Relaxed structures from a DFT study of Ru on Cu's site at the 1/2⟨110⟩ edge dislocation in Cu (Fm-3m)

They can include metastable forms and reference structures, such as a clean host or a free molecule. Learned potentials proposed many of the starting structures, and made any amorphous part.

The defect in the dipole's cell (Cu743Ru), relaxed in PBEsol with the first 502 atoms held:
744
Lattice="39.2928 0 0 0.0652 24.6673 2.1821 0 0 8.7284" pbc="T T T"
Cu 12.999 1.242 0.629
Cu 15.63 1.194 0.639
Cu 18.799 7.198 0.646
Cu 26.096 0.787 0.714
Cu 28.706 0.751 0.716
Cu 31.32 0.75 0.717
Cu 33.928 0.782 0.716
Cu 23.487 0.863 0.704
Cu 36.534 0.855 0.705
Cu 20.872 0.974 0.684
Cu 39.145 0.963 0.687
Cu 18.251 1.096 0.66
Cu 4.413 7.314 0.707
Cu 16.393 7.328 0.745
Cu 6.801 7.376 0.841
Cu 14.007 7.36 0.882
Cu 9.194 7.347 0.952
Cu 11.606 7.337 0.968
Cu 11.69 3.262 1.247
Cu 1.09 3.043 1.344
Cu 19.637 3.057 1.338
Cu 3.714 3.163 1.313
Cu 6.355 3.248 1.277
Cu 14.358 3.248 1.267
Cu 17.007 3.177 1.303
Cu 9.016 3.266 1.251
Cu 25.071 9.005 1.345
Cu 27.552 8.967 1.328
Cu 30.038 8.955 1.322
Cu 32.524 8.962 1.328
Cu 35.009 8.998 1.342
Cu 27.433 2.8 1.384
Cu 30.016 2.782 1.385
Cu 32.599 2.797 1.386
Cu 35.184 2.846 1.381
Cu 22.25 2.94 1.364
Cu 24.846 2.852 1.379
Cu 37.776 2.931 1.367
Cu 22.6 9.085 1.366
Cu 37.483 9.075 1.36
Cu 0.648 9.191 1.385
Cu 20.147 9.207 1.397
Cu 17.708 9.346 1.448
Cu 25.18 15.216 1.362
Cu 34.923 15.206 1.37
Cu 22.742 15.31 1.433
Cu 15.269 9.433 1.52
Cu 20.303 15.45 1.482
Cu 17.848 15.568 1.511
Cu 12.832 9.444 1.587
Cu 10.356 5.27 1.825
Cu 13.034 5.269 1.841
Cu 4.961 5.233 1.935
Cu 15.742 5.24 1.909
Cu 7.671 5.276 1.856
Cu 28.846 17.306 1.912
Cu 31.258 17.299 1.918
Cu 21.044 5.02 2.031
Cu 38.989 5.01 2.039
Cu 2.3 5.124 2.001
Cu 18.425 5.138 1.986
Cu 26.448 17.282 2.005
Cu 33.654 17.268 2.021
Cu 28.745 4.833 2.072
Cu 31.298 4.831 2.073
Cu 23.625 4.925 2.056
Cu 26.189 4.862 2.068
Cu 33.853 4.858 2.071
Cu 36.414 4.918 2.061
Cu 28.811 11.034 2.053
Cu 31.277 11.031 2.054
Cu 33.744 11.046 2.075
Cu 23.883 11.112 2.106
Cu 26.346 11.054 2.075
Cu 36.209 11.102 2.103
Cu 21.429 11.22 2.137
Cu 24.061 17.325 2.143
Cu 18.982 11.357 2.171
Cu 16.533 11.468 2.212
Cu 21.652 17.459 2.234
Cu 27.432 23.404 2.246
Cu 30.076 23.39 2.249
Cu 32.718 23.4 2.246
Cu 24.803 23.457 2.235
Cu 35.344 23.451 2.234
Cu 22.181 23.559 2.213
Cu 19.561 23.681 2.189
Cu 16.947 23.789 2.17
Cu 19.193 17.585 2.266
Cu 14.316 1.224 2.814
Cu 16.941 1.15 2.831
Cu 24.998 6.94 2.784
Cu 27.512 6.899 2.781
Cu 30.03 6.886 2.78
Cu 32.547 6.896 2.782
Cu 35.064 6.934 2.784
Cu 22.495 7.017 2.787
Cu 37.572 7.008 2.784
Cu 0.765 7.115 2.794
Cu 20.02 7.13 2.805
Cu 3.209 7.248 2.841
Cu 25.143 13.148 2.826
Cu 27.597 13.119 2.782
Cu 30.048 13.114 2.764
Cu 32.5 13.112 2.784
Cu 34.956 13.138 2.828
Cu 30.013 0.746 2.898
Cu 24.791 0.82 2.893
Cu 27.4 0.765 2.898
Cu 32.625 0.761 2.899
Cu 35.231 0.814 2.894
Cu 22.18 0.915 2.877
Cu 37.838 0.906 2.879
Cu 19.562 1.036 2.854
Cu 17.591 7.269 2.869
Cu 22.69 13.235 2.871
Cu 20.244 13.369 2.907
Cu 17.794 13.494 2.938
Cu 5.608 7.36 2.953
Cu 15.2 7.36 2.996
Cu 20.692 19.578 3.042
Cu 18.099 19.684 3.009
Cu 12.81 7.347 3.118
Cu 7.995 7.365 3.088
Cu 23.334 19.458 3.099
Cu 10.399 7.336 3.155
Cu 26.039 19.384 3.182
Cu 28.735 19.375 3.229
Cu 31.409 19.37 3.226
Cu 34.108 19.375 3.173
Cu 7.683 3.263 3.444
Cu 10.353 3.264 3.428
Cu 13.026 3.259 3.437
Cu 20.946 2.996 3.534
Cu 39.077 2.984 3.539
Cu 2.4 3.104 3.512
Cu 18.324 3.12 3.504
Cu 5.032 3.214 3.477
Cu 15.685 3.222 3.467
Cu 23.833 9.04 3.537
Cu 26.311 8.982 3.518
Cu 28.795 8.958 3.506
Cu 31.281 8.956 3.506
Cu 33.767 8.975 3.517
Cu 36.248 9.031 3.533
Cu 26.4 15.2 3.506
Cu 28.835 15.202 3.456
Cu 31.267 15.197 3.458
Cu 33.703 15.189 3.514
Cu 26.14 2.821 3.565
Cu 28.725 2.787 3.567
Cu 31.308 2.786 3.568
Cu 33.891 2.817 3.567
Cu 23.549 2.892 3.555
Cu 36.479 2.884 3.558
Cu 21.371 9.142 3.562
Cu 38.715 9.129 3.553
Cu 18.926 9.278 3.602
Cu 36.143 15.245 3.589
Cu 23.96 15.253 3.582
Cu 21.523 15.38 3.643
Cu 14.05 9.445 3.74
Cu 16.489 9.4 3.664
Cu 19.077 15.513 3.68
Cu 16.613 15.611 3.704
Cu 22.108 21.536 3.732
Cu 19.487 21.659 3.703
Cu 16.885 21.76 3.683
Cu 24.745 21.429 3.769
Cu 27.402 21.386 3.801
Cu 30.075 21.38 3.811
Cu 32.746 21.379 3.798
Cu 35.399 21.422 3.766
Cu 9.018 5.274 4.016
Cu 11.693 5.269 4.009
Cu 17.093 5.196 4.133
Cu 6.315 5.265 4.074
Cu 14.385 5.262 4.051
Cu 27.644 17.294 4.13
Cu 30.053 17.308 4.084
Cu 32.459 17.282 4.141
Cu 24.909 4.889 4.246
Cu 35.132 4.884 4.25
Cu 22.338 4.968 4.228
Cu 37.699 4.961 4.234
Cu 0.993 5.065 4.204
Cu 19.741 5.077 4.194
Cu 3.622 5.183 4.154
Cu 27.579 11.041 4.244
Cu 30.044 11.031 4.232
Cu 32.511 11.035 4.245
Cu 27.468 4.844 4.253
Cu 30.021 4.828 4.255
Cu 32.575 4.841 4.255
Cu 25.114 11.077 4.273
Cu 34.978 11.068 4.271
Cu 37.438 11.149 4.3
Cu 22.654 11.16 4.304
Cu 20.205 11.288 4.336
Cu 25.255 17.287 4.257
Cu 34.846 17.277 4.274
Cu 15.642 23.831 4.346
Cu 17.758 11.419 4.373
Cu 15.305 11.501 4.418
Cu 22.862 17.388 4.38
Cu 20.428 17.526 4.438
Cu 26.115 23.425 4.424
Cu 28.753 23.394 4.43
Cu 31.399 23.391 4.43
Cu 34.033 23.419 4.424
Cu 23.492 23.503 4.407
Cu 36.653 23.495 4.406
Cu 20.87 23.62 4.383
Cu 18.253 23.739 4.361
Cu 17.949 17.636 4.453
Cu 20.872 0.974 5.048
Cu 18.251 1.096 5.024
Cu 12.999 1.242 4.993
Cu 15.63 1.194 5.003
Cu 26.254 6.915 4.964
Cu 28.771 6.889 4.962
Cu 31.288 6.888 4.963
Cu 33.806 6.911 4.966
Cu 23.744 6.974 4.967
Cu 36.32 6.966 4.966
Cu 21.253 7.069 4.975
Cu 38.819 7.058 4.969
Cu 1.993 7.179 4.992
Cu 18.799 7.198 5.011
Cu 26.37 13.128 4.984
Cu 28.823 13.116 4.951
Cu 31.274 13.112 4.952
Cu 33.728 13.119 4.987
Cu 23.916 13.183 5.031
Cu 36.183 13.174 5.033
Cu 26.096 0.787 5.079
Cu 28.706 0.751 5.08
Cu 31.32 0.75 5.081
Cu 33.928 0.782 5.08
Cu 23.487 0.863 5.068
Cu 36.534 0.855 5.07
Cu 39.145 0.963 5.051
Cu 4.413 7.314 5.071
Cu 16.393 7.328 5.109
Cu 21.467 13.3 5.072
Cu 19.02 13.436 5.105
Cu 16.565 13.54 5.136
Cu 6.801 7.376 5.206
Cu 14.007 7.36 5.246
Cu 22.005 19.517 5.248
Cu 19.391 19.634 5.205
Cu 16.812 19.727 5.182
Cu 9.194 7.347 5.316
Cu 11.606 7.337 5.332
Cu 24.681 19.411 5.322
Cu 35.464 19.403 5.313
Cu 27.392 19.376 5.395
Cu 30.071 19.374 5.415
Cu 32.754 19.367 5.389
Cu 6.355 3.248 5.641
Cu 14.358 3.248 5.632
Cu 9.016 3.266 5.615
Cu 11.69 3.262 5.612
Cu 30.051 15.202 5.632
Cu 27.433 2.8 5.749
Cu 35.184 2.846 5.746
Cu 22.25 2.94 5.728
Cu 24.846 2.852 5.743
Cu 37.776 2.931 5.731
Cu 1.09 3.043 5.708
Cu 19.637 3.057 5.702
Cu 3.714 3.163 5.677
Cu 17.007 3.177 5.668
Cu 25.071 9.005 5.709
Cu 27.552 8.967 5.693
Cu 30.038 8.955 5.686
Cu 32.524 8.962 5.692
Cu 35.009 8.998 5.707
Cu 22.6 9.085 5.73
Cu 37.483 9.075 5.724
Cu 25.18 15.216 5.727
Cu 27.619 15.199 5.657
Cu 32.484 15.189 5.662
Cu 34.923 15.206 5.734
Cu 30.016 2.782 5.75
Cu 32.599 2.797 5.75
Cu 0.648 9.191 5.75
Cu 20.147 9.207 5.761
Cu 17.708 9.346 5.812
Cu 22.742 15.31 5.798
Cu 20.303 15.45 5.846
Cu 15.269 9.433 5.884
Cu 17.848 15.568 5.875
Cu 23.424 21.477 5.933
Cu 20.795 21.598 5.898
Cu 18.184 21.713 5.874
Cu 12.832 9.444 5.951
Cu 26.071 21.399 5.969
Cu 28.737 21.382 5.991
Cu 31.411 21.378 5.99
Cu 34.075 21.391 5.966
Cu 7.671 5.276 6.22
Cu 10.356 5.27 6.189
Cu 13.034 5.268 6.205
Cu 18.425 5.138 6.35
Cu 4.961 5.233 6.299
Cu 15.742 5.24 6.273
Cu 28.846 17.306 6.276
Cu 31.258 17.299 6.282
Cu 28.745 4.833 6.436
Cu 31.298 4.831 6.437
Cu 23.625 4.925 6.421
Cu 26.189 4.862 6.432
Cu 33.853 4.858 6.435
Cu 36.414 4.918 6.425
Cu 21.044 5.02 6.395
Cu 38.989 5.01 6.403
Cu 2.3 5.124 6.365
Cu 28.811 11.034 6.417
Cu 31.277 11.031 6.418
Cu 33.744 11.046 6.439
Cu 26.346 11.054 6.439
Cu 26.448 17.282 6.369
Cu 33.654 17.268 6.385
Cu 23.883 11.112 6.471
Cu 36.209 11.102 6.468
Cu 21.429 11.22 6.501
Cu 18.982 11.357 6.535
Cu 24.061 17.325 6.507
Cu 16.947 23.789 6.534
Cu 16.533 11.468 6.577
Cu 21.652 17.459 6.599
Cu 19.193 17.585 6.631
Cu 27.432 23.404 6.61
Cu 30.076 23.39 6.613
Cu 32.718 23.4 6.61
Cu 24.803 23.457 6.599
Cu 35.344 23.451 6.598
Cu 22.181 23.559 6.577
Cu 19.561 23.681 6.553
Cu 24.998 6.94 7.148
Cu 27.512 6.899 7.145
Cu 30.03 6.886 7.144
Cu 32.547 6.896 7.146
Cu 35.064 6.934 7.148
Cu 37.572 7.008 7.148
Cu 27.597 13.119 7.146
Cu 30.049 13.114 7.128
Cu 32.5 13.112 7.148
Cu 22.18 0.915 7.241
Cu 37.838 0.906 7.243
Cu 19.562 1.036 7.218
Cu 14.316 1.224 7.178
Cu 16.941 1.15 7.195
Cu 22.495 7.017 7.151
Cu 0.765 7.115 7.157
Cu 20.02 7.13 7.168
Cu 3.209 7.248 7.204
Cu 17.591 7.269 7.233
Cu 25.143 13.148 7.19
Cu 34.956 13.138 7.192
Cu 22.69 13.235 7.235
Cu 30.013 0.746 7.262
Cu 24.791 0.82 7.256
Cu 27.4 0.765 7.262
Cu 32.625 0.761 7.263
Cu 35.231 0.814 7.258
Cu 5.608 7.36 7.316
Cu 20.244 13.369 7.271
Cu 17.794 13.494 7.303
Cu 15.2 7.36 7.36
Cu 20.692 19.578 7.406
Cu 18.099 19.684 7.374
Cu 10.399 7.336 7.519
Cu 12.809 7.347 7.482
Cu 7.995 7.365 7.452
Cu 26.039 19.384 7.546
Cu 34.108 19.375 7.537
Cu 23.334 19.458 7.463
Cu 28.735 19.375 7.593
Cu 31.409 19.37 7.59
Cu 5.032 3.214 7.841
Cu 15.685 3.222 7.83
Cu 7.683 3.263 7.808
Cu 10.353 3.264 7.792
Cu 13.026 3.259 7.801
Cu 28.835 15.202 7.82
Cu 31.267 15.197 7.823
Cu 26.14 2.821 7.929
Cu 28.725 2.787 7.931
Cu 31.308 2.786 7.932
Cu 33.891 2.817 7.931
Cu 23.549 2.892 7.919
Cu 36.479 2.884 7.921
Cu 20.946 2.996 7.898
Cu 39.077 2.984 7.902
Cu 2.4 3.104 7.875
Cu 18.324 3.12 7.868
Cu 23.833 9.04 7.901
Cu 26.311 8.982 7.882
Cu 28.795 8.958 7.869
Cu 31.281 8.956 7.869
Cu 33.767 8.975 7.881
Cu 36.248 9.031 7.896
Cu 21.371 9.142 7.926
Cu 38.715 9.129 7.917
Cu 26.4 15.2 7.871
Cu 33.703 15.189 7.878
Cu 23.96 15.253 7.947
Cu 18.926 9.278 7.965
Cu 16.489 9.4 8.028
Cu 36.143 15.245 7.954
Cu 21.523 15.379 8.007
Cu 19.077 15.513 8.045
Cu 16.885 21.76 8.048
Cu 14.05 9.445 8.104
Cu 16.613 15.611 8.069
Cu 24.745 21.429 8.134
Cu 35.399 21.422 8.13
Cu 22.108 21.536 8.097
Cu 19.487 21.659 8.067
Cu 27.402 21.386 8.165
Cu 30.075 21.38 8.176
Cu 32.746 21.379 8.162
Cu 6.315 5.265 8.438
Cu 9.018 5.274 8.38
Cu 11.693 5.269 8.373
Cu 14.385 5.262 8.414
Cu 30.053 17.308 8.448
Cu 3.622 5.183 8.518
Cu 17.093 5.196 8.497
Cu 27.644 17.294 8.494
Cu 32.459 17.282 8.506
Cu 27.468 4.844 8.616
Cu 30.021 4.828 8.618
Cu 32.575 4.841 8.619
Cu 24.909 4.889 8.609
Cu 35.132 4.884 8.613
Cu 22.338 4.968 8.592
Cu 37.699 4.961 8.597
Cu 0.993 5.065 8.568
Cu 19.741 5.077 8.558
Cu 27.579 11.041 8.608
Cu 30.044 11.031 8.596
Cu 32.511 11.035 8.608
Cu 25.114 11.077 8.637
Cu 34.978 11.068 8.635
Cu 25.255 17.287 8.622
Cu 34.846 17.277 8.638
Cu 37.438 11.149 8.663
Cu 22.654 11.16 8.668
Cu 20.205 11.288 8.699
Cu 17.758 11.419 8.737
Cu 22.862 17.388 8.744
Cu 20.87 23.62 8.748
Cu 18.253 23.739 8.725
Cu 15.642 23.831 8.711
Cu 15.305 11.501 8.782
Cu 20.428 17.526 8.803
Cu 17.949 17.636 8.818
Cu 26.115 23.425 8.789
Cu 28.753 23.394 8.795
Cu 31.399 23.391 8.795
Cu 34.033 23.419 8.789
Cu 23.492 23.503 8.771
Cu 36.653 23.495 8.771
Cu 26.254 6.915 9.328
Cu 28.771 6.889 9.326
Cu 31.288 6.888 9.327
Cu 33.806 6.911 9.329
Cu 23.744 6.974 9.331
Cu 36.32 6.966 9.33
Cu 21.253 7.069 9.338
Cu 38.819 7.058 9.332
Cu 26.37 13.128 9.349
Cu 28.823 13.116 9.315
Cu 31.274 13.112 9.317
Cu 1.993 7.179 9.356
Cu 33.728 13.119 9.352
Cu 23.916 13.183 9.396
Cu 36.183 13.174 9.398
Cu 21.467 13.3 9.436
Cu 19.02 13.436 9.47
Cu 16.565 13.54 9.501
Cu 16.812 19.727 9.546
Cu 22.005 19.517 9.613
Cu 19.391 19.634 9.57
Cu 24.681 19.411 9.687
Cu 35.464 19.403 9.677
Cu 27.392 19.376 9.76
Cu 30.071 19.374 9.78
Cu 32.754 19.367 9.753
Cu 27.619 15.199 10.022
Cu 30.051 15.202 9.997
Cu 32.484 15.189 10.027
Cu 18.184 21.713 10.239
Cu 26.071 21.399 10.334
Cu 34.075 21.391 10.331
Cu 23.424 21.477 10.297
Cu 20.795 21.598 10.263
Cu 28.737 21.382 10.356
Cu 31.411 21.378 10.355
Cu 5.089 1.186 0.642
Cu 7.713 1.242 0.629
Cu 10.354 1.254 0.626
Cu 2.47 1.083 0.664
Cu 3.089 9.328 1.431
Cu 37.36 15.303 1.439
Cu 5.526 9.431 1.499
Cu 0.506 15.439 1.486
Cu 2.962 15.559 1.513
Cu 5.436 15.638 1.54
Cu 15.377 15.643 1.531
Cu 12.896 15.679 1.547
Cu 10.4 9.442 1.608
Cu 7.966 9.453 1.573
Cu 7.923 15.678 1.555
Cu 10.41 15.689 1.552
Cu 38.664 11.207 2.132
Cu 1.817 11.342 2.164
Cu 4.266 11.462 2.204
Cu 36.04 17.319 2.158
Cu 38.452 17.452 2.244
Cu 37.961 23.551 2.214
Cu 1.286 23.67 2.191
Cu 3.9 23.779 2.171
Cu 6.506 23.861 2.156
Cu 9.114 23.892 2.157
Cu 11.728 23.894 2.16
Cu 14.34 23.863 2.161
Cu 6.721 11.517 2.253
Cu 9.174 11.533 2.286
Cu 11.626 11.528 2.29
Cu 14.078 11.517 2.259
Cu 1.62 17.576 2.271
Cu 4.111 17.67 2.275
Cu 6.636 17.729 2.275
Cu 14.192 17.732 2.275
Cu 16.7 17.678 2.273
Cu 9.166 17.755 2.277
Cu 11.678 17.756 2.278
Cu 3.779 1.138 2.835
Cu 6.399 1.221 2.815
Cu 9.032 1.252 2.809
Cu 11.678 1.252 2.809
Cu 1.159 1.024 2.858
Cu 37.407 13.225 2.871
Cu 0.559 13.356 2.906
Cu 3.008 13.482 2.937
Cu 5.469 13.569 2.97
Cu 7.937 13.606 2.997
Cu 10.406 13.611 3.007
Cu 12.871 13.603 2.996
Cu 15.335 13.572 2.97
Cu 0.145 19.568 3.04
Cu 2.735 19.675 3.01
Cu 5.304 19.755 2.982
Cu 7.867 19.802 2.976
Cu 10.421 19.816 2.987
Cu 12.974 19.804 2.988
Cu 15.531 19.761 2.994
Cu 36.805 19.451 3.093
Cu 1.869 9.259 3.587
Cu 4.307 9.388 3.643
Cu 38.577 15.371 3.647
Cu 6.747 9.449 3.721
Cu 1.729 15.502 3.683
Cu 4.193 15.601 3.704
Cu 6.678 15.662 3.726
Cu 9.171 15.683 3.732
Cu 11.655 15.685 3.732
Cu 14.138 15.665 3.722
Cu 38.031 21.528 3.732
Cu 1.355 21.648 3.704
Cu 3.956 21.751 3.682
Cu 6.545 21.828 3.664
Cu 14.297 21.828 3.675
Cu 9.128 21.857 3.67
Cu 11.713 21.858 3.673
Cu 9.184 9.447 3.778
Cu 11.616 9.439 3.786
Cu 0.594 11.273 4.329
Cu 5.203 23.825 4.344
Cu 7.809 23.882 4.338
Cu 10.421 23.899 4.341
Cu 13.034 23.883 4.342
Cu 3.039 11.402 4.365
Cu 5.492 11.495 4.408
Cu 37.24 17.383 4.392
Cu 0.384 17.517 4.443
Cu 5.364 17.702 4.437
Cu 7.911 17.744 4.437
Cu 39.271 23.609 4.384
Cu 2.594 23.728 4.363
Cu 7.949 11.526 4.453
Cu 10.403 11.525 4.475
Cu 12.852 11.525 4.46
Cu 2.861 17.625 4.457
Cu 12.936 17.747 4.457
Cu 15.447 17.71 4.456
Cu 10.424 17.757 4.46
Cu 2.469 1.083 5.028
Cu 5.088 1.187 5.006
Cu 7.713 1.243 4.993
Cu 10.355 1.255 4.99
Cu 38.63 13.289 5.072
Cu 1.782 13.422 5.104
Cu 4.235 13.525 5.133
Cu 6.703 13.583 5.164
Cu 9.174 13.603 5.185
Cu 11.639 13.608 5.186
Cu 14.103 13.593 5.167
Cu 38.132 19.509 5.244
Cu 1.445 19.623 5.205
Cu 4.021 19.719 5.177
Cu 6.586 19.801 5.152
Cu 9.144 19.813 5.164
Cu 11.696 19.812 5.169
Cu 14.249 19.786 5.172
Cu 3.088 9.326 5.795
Cu 37.36 15.303 5.804
Cu 0.505 15.439 5.85
Cu 7.839 21.851 5.85
Cu 5.526 9.43 5.863
Cu 7.966 9.452 5.937
Cu 2.957 15.555 5.878
Cu 5.425 15.617 5.891
Cu 15.377 15.644 5.896
Cu 7.933 15.657 5.907
Cu 10.414 15.686 5.917
Cu 12.896 15.678 5.91
Cu 36.716 21.47 5.931
Cu 39.341 21.589 5.898
Cu 2.658 21.703 5.875
Cu 5.25 21.798 5.856
Cu 13.005 21.848 5.855
Cu 15.591 21.799 5.86
Cu 10.421 21.862 5.854
Cu 10.4 9.44 5.972
Cu 38.664 11.207 6.496
Cu 1.818 11.342 6.529
Cu 36.037 17.319 6.522
Cu 3.899 23.782 6.535
Cu 6.506 23.861 6.522
Cu 9.115 23.896 6.522
Cu 11.727 23.895 6.523
Cu 14.339 23.863 6.525
Cu 4.265 11.457 6.568
Cu 6.72 11.516 6.615
Cu 14.078 11.518 6.624
Cu 38.448 17.452 6.608
Cu 1.611 17.576 6.636
Cu 4.094 17.67 6.639
Ru 6.637 17.729 6.641
Cu 14.195 17.732 6.64
Cu 16.702 17.677 6.637
Cu 9.183 17.756 6.641
Cu 11.686 17.756 6.642
Cu 37.962 23.55 6.577
Cu 1.288 23.67 6.555
Cu 9.175 11.529 6.651
Cu 11.625 11.528 6.655
Cu 1.158 1.025 7.223
Cu 3.779 1.138 7.199
Cu 6.399 1.222 7.179
Cu 9.031 1.252 7.173
Cu 11.68 1.253 7.175
Cu 37.407 13.226 7.235
Cu 0.56 13.357 7.272
Cu 3.01 13.484 7.302
Cu 5.469 13.562 7.334
Cu 15.335 13.572 7.333
Cu 10.427 19.82 7.35
Cu 7.937 13.598 7.361
Cu 10.403 13.613 7.371
Cu 12.87 13.604 7.362
Cu 0.143 19.568 7.406
Cu 2.728 19.678 7.373
Cu 5.289 19.775 7.361
Cu 7.881 19.825 7.356
Cu 12.975 19.804 7.353
Cu 15.531 19.761 7.357
Cu 36.804 19.45 7.455
Cu 1.87 9.258 7.952
Cu 4.307 9.388 8.009
Cu 38.579 15.372 8.012
Cu 1.733 15.505 8.047
Cu 3.948 21.76 8.049
Cu 6.544 21.83 8.035
Cu 14.297 21.828 8.039
Cu 9.136 21.867 8.037
Cu 11.716 21.861 8.038
Cu 6.747 9.45 8.085
Cu 9.184 9.447 8.143
Cu 4.198 15.605 8.072
Cu 6.679 15.642 8.104
Cu 9.166 15.687 8.1
Cu 11.652 15.687 8.097
Cu 14.135 15.666 8.086
Cu 38.031 21.528 8.095
Cu 1.352 21.651 8.069
Cu 11.616 9.44 8.15
Cu 0.595 11.273 8.694
Cu 3.04 11.405 8.729
Cu 39.27 23.61 8.749
Cu 2.59 23.733 8.728
Cu 5.203 23.826 8.709
Cu 7.81 23.882 8.703
Cu 10.425 23.904 8.706
Cu 13.035 23.884 8.707
Cu 5.492 11.496 8.774
Cu 7.948 11.527 8.819
Cu 10.401 11.529 8.839
Cu 12.851 11.526 8.825
Cu 37.24 17.383 8.756
Cu 0.384 17.517 8.811
Cu 2.861 17.628 8.82
Cu 5.363 17.705 8.842
Cu 7.91 17.748 8.843
Cu 12.936 17.748 8.825
Cu 15.447 17.709 8.82
Cu 10.424 17.76 8.823
Cu 38.63 13.289 9.436
Cu 1.784 13.424 9.468
Cu 4.239 13.534 9.499
Cu 6.703 13.585 9.535
Cu 9.17 13.612 9.549
Cu 14.103 13.593 9.53
Cu 4.015 19.722 9.547
Cu 6.586 19.783 9.529
Cu 9.15 19.817 9.533
Cu 11.699 19.815 9.535
Cu 14.253 19.787 9.536
Cu 11.636 13.611 9.551
Cu 38.128 19.509 9.609
Cu 1.442 19.625 9.57
Cu 2.654 21.705 10.24
Cu 5.251 21.792 10.218
Cu 7.838 21.845 10.213
Cu 13.006 21.849 10.221
Cu 15.59 21.8 10.224
Cu 10.424 21.864 10.219
Cu 36.716 21.47 10.295
Cu 39.34 21.59 10.264
